Relaxed surfaces of Hf2PbN (P63/mmc)

Miller indices refer to the conventional cell with roughly a = 3.3 Å, c = 14.7 Å. A slab's termination, or an adsorbate's site, needn't be the most stable one. Unless it was free, the lattice is the bulk crystal's, which may come from another functional.

A (0001) slab (4 Hf, 2 N and 2 Pb atoms), relaxed in r2SCAN with the first 3 atoms held:
8
Lattice="3.2997 0 0 -1.6498 2.8576 0 0 0 27.1858" pbc="T T F"
N 0 0 11.157
Hf 0 1.905 12.371
Pb 1.65 0.953 14.815
Pb 0 1.905 7.305
Hf 1.65 0.953 9.954
Hf 0 1.905 17.265
N 0 0 18.474
Hf 1.65 0.953 19.67

A (0001) slab (16 Hf, 8 N and 8 Pb atoms), relaxed in r2SCAN:
32
Lattice="3.2997 0 0 0 11.4303 0 0 0 29.6293" pbc="T T F"
Pb 0 7.474 7.389
Pb 1.65 10.534 7.375
Hf 1.65 0.971 9.94
Hf 0 3.826 9.939
Hf 1.65 6.656 9.969
Hf 0 9.534 9.97
N 0 0.018 11.133
N 1.65 8.556 11.132
N 1.65 2.896 11.157
N 0 5.699 11.161
Hf 0 1.908 12.356
Hf 1.65 4.773 12.372
Hf 0 7.628 12.378
Hf 1.65 10.482 12.377
Pb 1.65 0.958 14.803
Pb 0 3.812 14.817
Pb 1.65 6.673 14.826
Pb 0 9.527 14.812
Hf 0 1.913 17.252
Hf 1.65 4.767 17.252
Hf 0 7.623 17.273
Hf 1.65 10.488 17.257
N 1.65 2.841 18.498
N 0 5.734 18.496
N 1.65 8.611 18.472
N 0 11.414 18.468
Hf 1.65 0.941 19.661
Hf 0 3.819 19.659
Hf 1.65 6.687 19.689
Hf 0 9.541 19.69
Pb 0 1.759 22.241
Pb 1.65 4.819 22.254
